Relaxed structures: Fm-3m Pt(111) on Fm-3m HfB12(111)

13 cells of Pt(111) on 4 of HfB12(111), with [4-1-3] along [10-1]; the film is strained by +3.8% and +3.8% in the plane and −4.4% along its normal. The learned potential PET-MAD placed the film on the substrate, for up to three pairs of terminations. DFT then relaxed up to 6 Å on each side of the interface, with the rest of the substrate held and the rest of the film rigid, and the same atoms of each slab alone.

The interface (B144Hf12Pt78), relaxed in r2SCAN+rVV10:
234
Lattice="10.4137 0 0 -5.2068 9.0185 0 0 0 38.4" pbc="T T F"
B 0.519 1.277 7.094
B 5.726 1.277 7.094
B -1.231 4.288 7.083
B 3.976 4.288 7.083
B -2.084 5.786 7.094
B 3.122 5.786 7.094
B -3.834 8.797 7.083
B 1.373 8.797 7.083
B 4.021 1.313 7.383
B 9.228 1.313 7.383
B 3.189 2.789 7.408
B 8.396 2.789 7.408
B 0.443 4.391 7.447
B 5.65 4.391 7.447
B 1.418 5.822 7.383
B 6.625 5.822 7.383
B 0.586 7.298 7.408
B 5.793 7.298 7.408
B -2.161 8.9 7.447
B 3.046 8.9 7.447
B 1.444 2.669 7.469
B 6.651 2.669 7.469
B -1.16 7.178 7.469
B 4.047 7.178 7.469
B 0.035 1.965 8.711
B 5.242 1.965 8.711
B -0.87 3.58 8.716
B 4.337 3.58 8.716
B -2.569 6.474 8.711
B 2.638 6.474 8.711
B -3.473 8.089 8.716
B 1.734 8.089 8.716
B 0.853 3.489 8.851
B 6.06 3.489 8.851
B -1.751 7.998 8.851
B 3.456 7.998 8.851
Hf 2.595 1.493 9.612
Hf 7.802 1.493 9.612
Hf -0.009 6.002 9.612
Hf 5.198 6.002 9.612
B 0 1.025 10.129
B 5.207 1.025 10.129
B -1.711 4.015 10.131
B 3.496 4.015 10.131
B -2.603 5.534 10.129
B 2.604 5.534 10.129
B -4.315 8.524 10.131
B 0.892 8.524 10.131
B 1.728 3.997 10.169
B 6.935 3.997 10.169
B -0.875 8.507 10.169
B 4.332 8.507 10.169
B 1.768 0 11.595
B 3.439 0 11.595
B 6.975 0 11.595
B 8.646 0 11.595
B -0.884 1.531 11.595
B 0.884 1.531 11.595
B 4.323 1.531 11.595
B 6.091 1.531 11.595
B -1.719 2.978 11.595
B 1.719 2.978 11.595
B 3.487 2.978 11.595
B 6.926 2.978 11.595
B -0.835 4.509 11.595
B 0.835 4.509 11.595
B 4.372 4.509 11.595
B 6.042 4.509 11.595
B -3.488 6.04 11.595
B -1.719 6.04 11.595
B 1.719 6.04 11.595
B 3.487 6.04 11.595
B -4.323 7.487 11.595
B -0.884 7.487 11.595
B 0.884 7.487 11.595
B 4.323 7.487 11.595
B 0.884 0.51 13.038
B 4.323 0.51 13.038
B 6.091 0.51 13.038
B 9.53 0.51 13.038
B 2.603 3.488 13.038
B 7.81 3.488 13.038
B -1.719 5.02 13.038
B 1.719 5.02 13.038
B 3.487 5.02 13.038
B 6.926 5.02 13.038
B 0 7.998 13.038
B 5.207 7.998 13.038
Hf 0 3.006 13.72
Hf 5.207 3.006 13.72
Hf -2.603 7.515 13.72
Hf 2.603 7.515 13.72
B 1.733 1.001 14.393
B 3.505 1.015 14.398
B 6.928 0.988 14.422
B 8.696 0.986 14.405
B 2.628 2.535 14.418
B 7.806 2.517 14.418
B -0.881 5.494 14.379
B 0.88 5.497 14.379
B 4.329 5.484 14.408
B 6.085 5.483 14.404
B 0.007 7.026 14.379
B 5.199 7.025 14.397
B -0.831 1.511 15.836
B 0.841 1.508 15.838
B 1.711 3.039 15.848
B -0.904 4.478 15.81
B 0.863 4.487 15.827
B -3.456 6.033 15.838
B -1.775 6.019 15.803
B 1.761 6.023 15.804
B 3.438 6.035 15.83
B -0.891 7.549 15.8
B 0.877 7.543 15.823
B -4.326 7.56 15.816
B -3.492 9 15.822
B -1.734 9.001 15.824
B 4.372 1.509 15.872
B 6.044 1.494 15.9
B -1.728 3.026 15.867
B 6.933 3.033 15.898
B 3.481 3.053 15.909
B 4.315 4.5 15.897
B 6.094 4.482 15.877
B 4.33 7.559 15.859
B 1.72 8.985 15.872
B 3.488 9.004 15.874
B -0.879 6.53 17.244
B 0.866 6.5 17.244
B 2.566 0.487 17.277
B 1.7 2.022 17.302
B 3.494 2.001 17.336
B 8.727 1.973 17.328
B -0.057 4.997 17.251
B 5.234 5.022 17.327
B 4.307 6.533 17.294
B 6.067 6.603 17.286
B 7.797 0.43 17.371
B 6.946 2.009 17.366
Hf 2.51 4.541 17.792
Hf -2.529 4.627 17.773
Hf -0.017 8.876 17.755
Hf -5.128 9.01 17.831
B -1.734 7.018 18.557
B -0.851 2.569 18.697
B 0.921 2.584 18.698
B -0.034 4.107 18.68
B 1.666 6.85 18.686
B 3.438 6.876 18.691
B -3.468 7.025 18.688
B -2.524 8.553 18.677
B 2.541 8.418 18.776
B 6.534 2.287 18.937
B 3.931 2.151 18.979
B 5.231 4.605 18.976
Pt 1.014 5.268 20.182
Pt 3.882 0.491 20.265
Pt 2.394 2.908 20.27
Pt 5.282 3.017 20.341
Pt -1.619 3.84 20.278
Pt 3.736 5.403 20.29
Pt 6.552 5.562 20.293
Pt 1.018 8.069 20.317
Pt -0.038 1.579 20.392
Pt 3.936 8.15 20.401
Pt -3.824 8.367 20.389
Pt 7.464 1.39 20.502
Pt -1.327 6.652 20.559
Pt 5.676 1.578 22.646
Pt 1.002 3.049 22.625
Pt 3.766 3.718 22.625
Pt 6.614 4.257 22.649
Pt 1.853 5.839 22.645
Pt 4.66 6.437 22.616
Pt 0.131 0.152 22.667
Pt 2.84 0.927 22.659
Pt 8.664 2.341 22.697
Pt -0.925 5.027 22.674
Pt -3.024 7.052 22.689
Pt -0.262 7.911 22.683
Pt 2.517 8.578 22.707
Pt 1.341 1.351 24.845
Pt 4.142 2.052 24.82
Pt 6.984 2.705 24.841
Pt 2.185 4.145 24.833
Pt 5.002 4.805 24.829
Pt -2.604 5.471 24.838
Pt 0.201 6.228 24.84
Pt 3.026 6.913 24.839
Pt 5.792 7.576 24.846
Pt -1.852 8.296 24.847
Pt 8.991 0.663 24.853
Pt -0.592 3.435 24.864
Pt 0.953 8.993 24.858
Pt 4.586 0.424 26.983
Pt 7.39 1.118 26.983
Pt -0.22 1.812 26.983
Pt 2.583 2.506 26.983
Pt 5.387 3.199 26.983
Pt -2.223 3.893 26.983
Pt 0.581 4.587 26.983
Pt 3.384 5.28 26.983
Pt 6.188 5.974 26.983
Pt -1.422 6.668 26.983
Pt 1.382 7.362 26.983
Pt 4.185 8.055 26.983
Pt -3.425 8.749 26.983
Pt 0.179 0.195 29.131
Pt 2.983 0.888 29.131
Pt 5.787 1.582 29.131
Pt 8.59 2.276 29.131
Pt 0.98 2.97 29.131
Pt 3.784 3.663 29.131
Pt 6.588 4.357 29.131
Pt -1.022 5.051 29.131
Pt 1.782 5.745 29.131
Pt 4.585 6.438 29.131
Pt -3.025 7.132 29.131
Pt -0.221 7.826 29.131
Pt 2.582 8.519 29.131
Pt 8.989 0.659 31.314
Pt 1.379 1.353 31.314
Pt 4.183 2.047 31.314
Pt 6.987 2.74 31.314
Pt -0.624 3.434 31.314
Pt 2.18 4.128 31.314
Pt 4.984 4.822 31.314
Pt -2.626 5.515 31.314
Pt 0.178 6.209 31.314
Pt 2.981 6.903 31.314
Pt 5.785 7.597 31.314
Pt -1.825 8.29 31.314
Pt 0.979 8.984 31.314

The strained slab of Fm-3m Pt(111) alone (Pt78), relaxed in r2SCAN+rVV10:
78
Lattice="10.4137 0 0 -5.2068 9.0185 0 0 0 24" pbc="T T F"
Pt 4.612 0.417 6.619
Pt 7.416 1.111 6.619
Pt -0.194 1.805 6.619
Pt 2.61 2.499 6.619
Pt 5.414 3.192 6.619
Pt -2.196 3.886 6.619
Pt 0.607 4.58 6.619
Pt 3.411 5.274 6.619
Pt 6.215 5.967 6.619
Pt -1.395 6.661 6.619
Pt 1.408 7.355 6.619
Pt 4.212 8.049 6.619
Pt -3.398 8.742 6.619
Pt 0.197 0.193 8.805
Pt 3 0.887 8.805
Pt 5.804 1.58 8.805
Pt 8.608 2.274 8.805
Pt 0.998 2.968 8.805
Pt 3.801 3.662 8.805
Pt 6.605 4.355 8.805
Pt -1.005 5.049 8.805
Pt 1.799 5.743 8.805
Pt 4.602 6.436 8.805
Pt -3.008 7.13 8.805
Pt -0.204 7.824 8.805
Pt 2.6 8.518 8.805
Pt 9.002 0.651 10.939
Pt 1.392 1.345 10.939
Pt 4.195 2.039 10.939
Pt 6.999 2.733 10.939
Pt -0.611 3.426 10.939
Pt 2.193 4.12 10.939
Pt 4.997 4.814 10.939
Pt -2.613 5.508 10.939
Pt 0.19 6.201 10.939
Pt 2.994 6.895 10.939
Pt 5.798 7.589 10.939
Pt -1.812 8.283 10.939
Pt 0.991 8.976 10.939
Pt 4.593 0.421 13.077
Pt 7.397 1.115 13.077
Pt -0.213 1.809 13.077
Pt 2.591 2.502 13.077
Pt 5.394 3.196 13.077
Pt -2.216 3.89 13.077
Pt 0.588 4.583 13.077
Pt 3.392 5.277 13.077
Pt 6.195 5.971 13.077
Pt -1.415 6.665 13.077
Pt 1.389 7.358 13.077
Pt 4.193 8.052 13.077
Pt -3.417 8.746 13.077
Pt 0.187 0.191 15.225
Pt 2.99 0.885 15.225
Pt 5.794 1.579 15.225
Pt 8.598 2.272 15.225
Pt 0.988 2.966 15.225
Pt 3.791 3.66 15.225
Pt 6.595 4.354 15.225
Pt -1.015 5.047 15.225
Pt 1.789 5.741 15.225
Pt 4.592 6.435 15.225
Pt -3.018 7.128 15.225
Pt -0.214 7.822 15.225
Pt 2.59 8.516 15.225
Pt 8.996 0.656 17.408
Pt 1.386 1.35 17.408
Pt 4.19 2.043 17.408
Pt 6.994 2.737 17.408
Pt -0.616 3.431 17.408
Pt 2.187 4.125 17.408
Pt 4.991 4.818 17.408
Pt -2.619 5.512 17.408
Pt 0.185 6.206 17.408
Pt 2.988 6.9 17.408
Pt 5.792 7.593 17.408
Pt -1.818 8.287 17.408
Pt 0.986 8.981 17.408

The interface (B144Hf12Pt78), relaxed in r2SCAN+rVV10:
234
Lattice="10.4137 0 0 -5.2068 9.0185 0 0 0 38.4" pbc="T T F"
B 2.607 0.581 7.228
B 7.814 0.581 7.228
B 1.802 1.966 7.23
B 3.405 1.969 7.228
B 7.009 1.966 7.23
B 8.612 1.969 7.228
B 0.004 5.09 7.228
B 5.211 5.09 7.228
B -0.801 6.475 7.23
B 0.801 6.478 7.228
B 4.406 6.475 7.23
B 6.008 6.478 7.228
Hf 5.2 0.007 8.116
Hf 10.407 0.007 8.116
Hf 2.597 4.516 8.116
Hf 7.804 4.516 8.116
B -0.868 2.506 8.48
B 0.868 2.508 8.478
B 4.339 2.506 8.48
B 6.075 2.508 8.478
B 0.001 4.012 8.479
B 5.208 4.012 8.479
B -3.472 7.016 8.48
B -1.735 7.017 8.478
B 1.735 7.016 8.48
B 3.471 7.017 8.478
B -2.602 8.521 8.479
B 2.605 8.521 8.479
B 1.719 0.025 9.945
B 3.486 0.025 9.947
B 6.925 0.025 9.945
B 8.693 0.025 9.947
B 0.879 1.478 9.944
B 4.325 1.479 9.946
B 6.086 1.478 9.944
B 9.532 1.479 9.946
B 1.763 3.007 9.946
B 3.441 3.008 9.947
B 6.97 3.007 9.946
B 8.648 3.008 9.947
B -0.885 4.534 9.945
B 0.883 4.534 9.947
B 4.322 4.534 9.945
B 6.09 4.534 9.947
B -1.724 5.987 9.944
B 1.722 5.988 9.946
B 3.482 5.987 9.944
B 6.929 5.988 9.946
B -0.84 7.517 9.946
B 0.838 7.517 9.947
B 4.367 7.517 9.946
B 6.045 7.517 9.947
B 0.001 1.986 11.392
B 5.207 1.986 11.392
B -0.883 3.517 11.393
B 0.884 3.517 11.394
B 4.324 3.517 11.393
B 6.091 3.517 11.394
B -2.603 6.496 11.392
B 2.604 6.496 11.392
B -3.487 8.026 11.393
B -1.72 8.026 11.394
B 1.72 8.026 11.393
B 3.487 8.026 11.394
Hf 2.603 1.503 12.069
Hf 7.81 1.503 12.069
Hf 0 6.012 12.069
Hf 5.207 6.012 12.069
B 0 1.021 12.751
B 5.207 1.021 12.751
B -1.719 3.999 12.751
B 1.719 3.999 12.751
B 3.487 3.999 12.751
B 6.926 3.999 12.751
B -2.603 5.53 12.751
B 2.603 5.53 12.751
B -4.323 8.508 12.751
B -0.884 8.508 12.751
B 0.884 8.508 12.751
B 4.323 8.508 12.751
B 1.768 0 14.195
B 3.439 0 14.195
B 6.975 0 14.195
B 8.646 0 14.195
B -0.884 1.531 14.195
B 0.884 1.531 14.195
B 4.323 1.531 14.195
B 6.091 1.531 14.195
B -1.719 2.978 14.195
B 1.719 2.978 14.195
B 3.487 2.978 14.195
B 6.926 2.978 14.195
B -0.835 4.509 14.195
B 0.835 4.509 14.195
B 4.372 4.509 14.195
B 6.042 4.509 14.195
B -3.488 6.04 14.195
B -1.719 6.04 14.195
B 1.719 6.04 14.195
B 3.487 6.04 14.195
B -4.323 7.487 14.195
B -0.884 7.487 14.195
B 0.884 7.487 14.195
B 4.323 7.487 14.195
B 7.811 3.57 15.602
B 0.911 0.418 15.658
B 6.12 0.536 15.65
B 9.546 0.528 15.659
B 4.344 0.581 15.677
B 2.447 3.41 15.685
B 3.53 4.828 15.656
B 1.671 4.974 15.669
B -1.733 5.146 15.664
B 6.932 5.131 15.666
B 0.072 8.015 15.669
B 5.121 7.957 15.662
Hf -2.626 7.559 16.113
Hf -0.146 2.853 16.189
Hf 5.385 2.888 16.232
Hf 2.667 7.768 16.289
B 7.835 2.542 16.904
B 6.966 1.004 17.04
B 8.719 1.038 17.041
B 4.551 5.211 17.017
B 0.348 6.976 17.045
B 1.835 0.778 17.067
B 3.534 1.299 17.063
B 2.182 2.467 17.132
B 0.65 5.226 17.054
B 6.24 5.828 17.096
B -1 5.862 17.074
B 4.922 6.94 17.06
B 1.736 6.157 18.029
B 3.546 2.878 18.127
B 5.948 4.439 18.053
B -0.675 4.489 18.074
B 3.464 6.053 18.078
B -0.976 7.425 18.07
B -1.826 8.939 18.133
B -1.662 3.106 18.243
B 0.922 1.628 18.298
B 6.864 3.03 18.304
B 6.151 7.305 18.268
B 5.998 1.528 18.404
B 6.816 0.007 18.504
B 8.684 0.001 18.488
B -0.777 1.54 18.5
B 4.22 4.431 18.515
B -3.609 8.855 18.5
B 4.295 1.361 18.618
B 4.336 7.547 18.553
B 0.755 7.6 18.627
B 1.894 3.22 18.692
B 1.038 4.637 18.672
B 7.03 5.709 18.655
B -1.728 5.817 18.681
Pt 5.101 8.998 20.056
Pt 2.86 0.453 20.194
Pt 8.337 2.351 20.189
Pt 6.193 4.204 20.172
Pt -0.744 4.631 20.232
Pt 1.522 6.098 20.192
Pt 4.122 6.083 20.169
Pt -0.851 7.327 20.214
Pt 3.501 3.204 20.262
Pt 0.895 2.464 20.393
Pt -3.583 6.889 20.391
Pt 2.426 8.662 20.428
Pt 5.629 1.417 20.458
Pt 1.99 3.969 22.44
Pt -2.811 5.194 22.411
Pt 1.169 0.947 22.541
Pt 3.874 1.736 22.524
Pt 6.825 2.556 22.505
Pt -0.721 3.184 22.529
Pt 4.722 4.58 22.451
Pt -0.046 5.95 22.531
Pt 2.693 6.786 22.521
Pt 5.373 7.342 22.542
Pt -2.166 7.913 22.537
Pt 0.615 8.683 22.495
Pt 8.81 0.564 22.57
Pt 4.284 0.158 24.688
Pt 7.091 0.883 24.668
Pt -0.436 1.578 24.726
Pt 2.336 2.277 24.673
Pt 5.138 2.947 24.659
Pt 7.972 3.633 24.675
Pt 0.393 4.344 24.698
Pt 3.169 5.059 24.654
Pt 5.956 5.686 24.656
Pt -1.684 6.359 24.691
Pt 1.108 7.132 24.7
Pt 3.911 7.839 24.721
Pt -3.696 8.457 24.719
Pt 2.737 0.639 26.833
Pt 5.54 1.333 26.833
Pt 8.344 2.027 26.833
Pt 0.734 2.72 26.833
Pt 3.538 3.414 26.833
Pt 6.341 4.108 26.833
Pt -1.269 4.801 26.833
Pt 1.535 5.495 26.833
Pt 4.339 6.189 26.833
Pt -3.271 6.883 26.833
Pt -0.468 7.577 26.833
Pt 2.336 8.27 26.833
Pt 5.14 8.964 26.833
Pt 8.744 0.409 28.981
Pt 1.134 1.103 28.981
Pt 3.937 1.797 28.981
Pt 6.741 2.491 28.981
Pt -0.869 3.184 28.981
Pt 1.935 3.878 28.981
Pt 4.738 4.572 28.981
Pt -2.872 5.266 28.981
Pt -0.068 5.959 28.981
Pt 2.736 6.653 28.981
Pt 5.539 7.347 28.981
Pt -2.071 8.04 28.981
Pt 0.733 8.734 28.981
Pt 4.336 0.18 31.163
Pt 7.14 0.874 31.163
Pt -0.47 1.568 31.163
Pt 2.333 2.261 31.163
Pt 5.137 2.955 31.163
Pt 7.941 3.649 31.163
Pt 0.331 4.343 31.163
Pt 3.135 5.036 31.163
Pt 5.938 5.73 31.163
Pt -1.672 6.424 31.163
Pt 1.132 7.118 31.163
Pt 3.936 7.811 31.163
Pt -3.674 8.505 31.163
